Relaxed structures: I-4 Zr3Te(110) on P63/mmc Zr2InN(0001)

1 cell of Zr3Te(110) on 5 of Zr2InN(0001), with [001] along [1-100]; the film is strained by +2.2% and +0.7% in the plane and −1.2% along its normal. The learned potential PET-MAD placed the film on the substrate, for up to three pairs of terminations. DFT then relaxed up to 6 Å on each side of the interface, with the rest of the substrate held and the rest of the film rigid, and the same atoms of each slab alone.

The interface (10 In, 10 N, 8 Te and 44 Zr atoms), relaxed in r2SCAN+rVV10:
72
Lattice="0 5.6905 0 -8.2135 -2.8452 0 0 0 43.2" pbc="T T F"
In -4.933 -0.96 6.937
In -6.575 1.886 6.937
In -3.29 1.886 6.937
In -0.005 1.886 6.937
In -1.647 4.731 6.937
Zr -6.573 -1.897 9.431
Zr -4.931 0.948 9.431
Zr -1.645 0.948 9.431
Zr -3.288 3.793 9.431
Zr -0.003 3.793 9.431
N -6.571 -0.001 10.653
N -3.286 -0.001 10.653
N 0 0 10.653
N -4.928 2.845 10.653
N -1.643 2.845 10.653
Zr -4.928 -0.948 11.924
Zr -6.571 1.897 11.924
Zr -3.285 1.897 11.924
Zr 0 1.897 11.924
Zr -1.643 4.742 11.924
In -6.571 -1.897 14.392
In -4.928 0.948 14.392
In -1.643 0.948 14.392
In -3.285 3.794 14.392
In 0 3.794 14.392
Zr -6.562 1.89 16.824
Zr -4.912 -0.967 16.87
Zr -3.273 1.88 16.88
Zr -0.008 1.879 16.855
Zr -1.659 4.73 16.864
N -6.558 0.009 18.053
N -3.258 -0.026 18.132
N -4.924 2.822 18.085
N -1.67 2.822 18.117
N 0 5.689 18.069
Zr -6.563 -1.877 19.342
Zr -0.006 3.795 19.293
Zr -4.917 0.924 19.365
Zr -1.621 0.931 19.443
Zr -3.296 3.763 19.445
Zr -6.553 1.952 21.596
Zr -1.621 4.596 21.976
Zr -8.125 -0.775 22.145
Zr -4.988 -0.881 22.262
Zr -3.317 1.77 22.257
Zr -7.011 1.589 24.075
Te -1.177 0.567 24.312
Te -4.548 3.073 24.761
Zr -1.636 3.377 24.96
Zr -3.903 0.229 25.233
Zr -6.924 -1.066 25.515
Zr -6.385 1.81 27.025
Zr -1.245 0.172 27.234
Zr -3.48 3.288 27.544
Te -0.507 3.019 27.639
Te -4.018 0.456 28.178
Zr -6.469 -1.313 28.716
Zr -1.747 1.704 29.953
Zr -8.157 2.001 30.043
Zr -5.137 2.015 30.367
Zr -3.345 -1.145 30.473
Zr -6.846 -1.28 31.716
Te -1.111 3.341 32.205
Te -4.572 0.232 32.775
Zr -1.581 0.488 32.94
Zr -3.863 3.089 33.263
Zr -6.942 1.786 33.403
Zr -6.297 -1.22 34.762
Zr -1.211 3.039 35.029
Zr -3.453 0.676 35.369
Te -0.463 0.185 35.733
Te -3.877 3.518 36.281

The strained slab of I-4 Zr3Te(110) alone (8 Te and 24 Zr atoms), relaxed in r2SCAN+rVV10:
32
Lattice="0 5.6905 0 -8.2135 -2.8452 0 0 0 28.8" pbc="T T F"
Zr -6.476 1.726 6.766
Zr -1.49 4.506 7.663
Zr -8.002 -0.842 7.939
Zr -5.106 -0.893 8.221
Zr -3.381 1.713 8.252
Zr -6.783 1.548 9.514
Te -1.048 0.441 10.016
Te -4.531 3.039 10.598
Zr -1.565 3.275 10.601
Zr -3.807 0.206 10.931
Zr -6.886 -1.036 11.208
Zr -6.358 1.824 12.738
Zr -1.217 0.186 12.947
Zr -3.452 3.302 13.257
Te -0.479 3.033 13.352
Te -3.99 0.47 13.891
Zr -6.442 -1.298 14.429
Zr -1.72 1.718 15.666
Zr -8.129 2.015 15.755
Zr -5.11 2.029 16.08
Zr -3.317 -1.131 16.186
Zr -6.819 -1.266 17.429
Te -1.084 3.355 17.918
Te -4.545 0.246 18.488
Zr -1.554 0.503 18.653
Zr -3.836 3.103 18.976
Zr -6.915 1.8 19.116
Zr -6.27 -1.206 20.475
Zr -1.183 3.053 20.742
Zr -3.426 0.691 21.082
Te -0.435 0.199 21.446
Te -3.849 3.533 21.994

The interface (10 In, 10 N, 8 Te and 44 Zr atoms), relaxed in r2SCAN+rVV10:
72
Lattice="0 5.6905 0 -8.2135 -2.8452 0 0 0 43.2" pbc="T T F"
Zr -8.204 -0.951 7.118
Zr -4.919 -0.951 7.118
Zr -6.562 1.895 7.118
Zr -3.276 1.895 7.118
Zr -1.633 4.74 7.118
N -6.565 -0.001 8.415
N -3.28 -0.001 8.415
N -8.208 2.844 8.415
N -4.922 2.844 8.415
N -1.637 2.844 8.415
Zr -6.566 -1.898 9.605
Zr -8.209 0.948 9.605
Zr -4.924 0.948 9.605
Zr -1.638 0.948 9.605
Zr -3.281 3.793 9.605
In -4.928 -0.948 12.071
In -6.571 1.897 12.071
In -3.285 1.897 12.071
In 0 1.897 12.071
In -1.643 4.742 12.071
Zr -6.571 -1.897 14.539
Zr -4.928 0.948 14.539
Zr -1.643 0.948 14.539
Zr -3.285 3.794 14.539
Zr 0 3.794 14.539
N -8.206 -2.824 15.78
N -6.58 -0.019 15.808
N -3.28 0.012 15.762
N -1.627 2.815 15.804
N -4.94 2.86 15.755
Zr -4.879 -0.939 17.032
Zr -6.556 1.889 17
Zr -3.34 1.915 17.015
Zr -1.639 4.736 16.976
Zr -8.204 -0.964 17.201
In -2.196 0.744 19.391
In -8.191 1.66 19.483
In -5.27 0.642 19.633
In -5.886 3.476 19.557
In -2.954 3.627 19.585
Zr -8.206 -0.931 20.912
Zr -3.372 1.8 21.939
Zr -1.57 4.947 22.07
Zr -4.957 -1.038 22.244
Zr -6.711 1.955 22.225
Zr -0.214 1.633 23.618
Te -2.703 3.407 24.198
Te -6.154 0.281 24.675
Zr -3.194 0.552 24.795
Zr -5.482 3.141 25.064
Zr -0.295 4.755 25.331
Zr -8.027 -0.925 26.869
Zr -2.887 3.128 27.079
Zr -5.122 0.553 27.388
Te -2.149 0.284 27.483
Te -5.66 3.411 28.022
Zr -8.111 1.643 28.56
Zr -3.389 -1.031 29.797
Zr -1.585 2.111 29.887
Zr -6.779 -0.72 30.211
Zr -4.987 1.81 30.317
Zr -0.275 4.521 31.561
Te -2.753 0.606 32.05
Te -6.214 3.187 32.619
Zr -3.223 3.444 32.785
Zr -5.505 0.354 33.108
Zr -0.371 1.896 33.247
Zr -7.939 1.735 34.607
Zr -2.853 0.304 34.873
Zr -5.095 3.632 35.213
Te -2.104 3.141 35.577
Te -5.519 0.784 36.126

The interface (10 In, 10 N, 8 Te and 44 Zr atoms), relaxed in r2SCAN+rVV10:
72
Lattice="0 5.6905 0 -8.2135 -2.8452 0 0 0 43.2" pbc="T T F"
In -4.933 -0.96 7.295
In -6.575 1.886 7.295
In -3.29 1.886 7.295
In -0.005 1.886 7.295
In -1.647 4.731 7.295
Zr -6.573 -1.897 9.789
Zr -4.931 0.948 9.789
Zr -1.645 0.948 9.789
Zr -3.288 3.793 9.789
Zr -0.003 3.793 9.789
N -6.571 -0.001 11.011
N -3.286 -0.001 11.011
N 0 0 11.011
N -4.928 2.845 11.011
N -1.643 2.845 11.011
Zr -4.928 -0.948 12.282
Zr -6.571 1.897 12.282
Zr -3.285 1.897 12.282
Zr 0 1.897 12.282
Zr -1.643 4.742 12.282
In -6.571 -1.897 14.75
In -4.928 0.948 14.75
In -1.643 0.948 14.75
In -3.285 3.794 14.75
In 0 3.794 14.75
Zr -8.211 -0.948 17.189
Zr -4.909 -0.946 17.247
Zr -6.551 1.874 17.204
Zr -3.295 1.907 17.248
Zr -1.669 4.73 17.219
N -0.007 5.669 18.384
N -6.524 0.009 18.459
N -3.293 -0.006 18.483
N -4.917 2.842 18.455
N -1.686 2.853 18.474
Zr -6.617 -1.896 19.622
Zr -8.204 0.937 19.62
Zr -1.653 0.917 19.671
Zr -4.925 0.988 19.817
Zr -3.292 3.799 19.869
Te -0.096 1.871 22.04
Zr -5.927 2.822 22.28
Zr -0.8 4.739 22.301
Zr -3.082 1.397 22.419
Te -3.521 4.21 22.982
Zr -6.008 0.22 23.455
Zr -1.252 2.809 24.759
Zr -7.645 2.513 24.937
Zr -4.593 2.547 25.224
Zr -2.8 0.017 25.325
Zr -6.327 0.125 26.53
Te -0.579 1.228 27.085
Te -4.047 -1.338 27.618
Zr -1.056 4.067 27.737
Zr -3.35 1.514 28.035
Zr -6.409 2.746 28.224
Zr -5.843 -0.071 29.806
Zr -0.702 1.567 30.016
Zr -2.937 4.141 30.325
Te -8.178 1.565 30.42
Te -3.475 1.283 30.959
Zr -5.927 3.051 31.497
Zr -1.248 0.042 32.696
Zr -7.678 -0.219 32.829
Zr -4.641 -0.174 33.236
Zr -2.887 2.897 33.261
Zr -6.273 3.057 34.441
Te -0.596 4.224 35.117
Zr -1.141 1.373 35.357
Zr -3.401 4.365 35.798
Zr -6.471 -0.148 35.899
Te -4.047 1.545 35.964

The strained slab of I-4 Zr3Te(110) alone (8 Te and 24 Zr atoms), relaxed in r2SCAN+rVV10:
32
Lattice="0 5.6905 0 -8.2135 -2.8452 0 0 0 28" pbc="T T F"
Te -0.106 1.526 7.119
Zr -5.906 2.708 7.205
Zr -0.596 4.332 7.279
Zr -3.044 1.355 7.612
Te -3.511 4.228 7.812
Zr -6.05 0.152 8.56
Zr -1.264 2.866 9.773
Zr -7.651 2.58 9.859
Zr -4.624 2.602 10.146
Zr -2.848 -0.002 10.299
Zr -6.386 0.156 11.572
Te -0.623 1.246 12.064
Te -4.091 -1.32 12.597
Zr -1.1 4.085 12.716
Zr -3.395 1.532 13.014
Zr -6.453 2.764 13.202
Zr -5.887 -0.053 14.784
Zr -0.746 1.584 14.994
Zr -2.981 4.159 15.304
Te -0.008 4.428 15.398
Te -3.519 1.301 15.938
Zr -5.971 3.069 16.476
Zr -1.292 0.06 17.674
Zr -7.722 -0.202 17.808
Zr -4.686 -0.157 18.215
Zr -2.931 2.914 18.24
Zr -6.317 3.074 19.42
Te -0.64 4.242 20.096
Zr -1.186 1.391 20.336
Zr -3.445 4.383 20.777
Zr -6.516 -0.131 20.878
Te -4.091 1.563 20.943
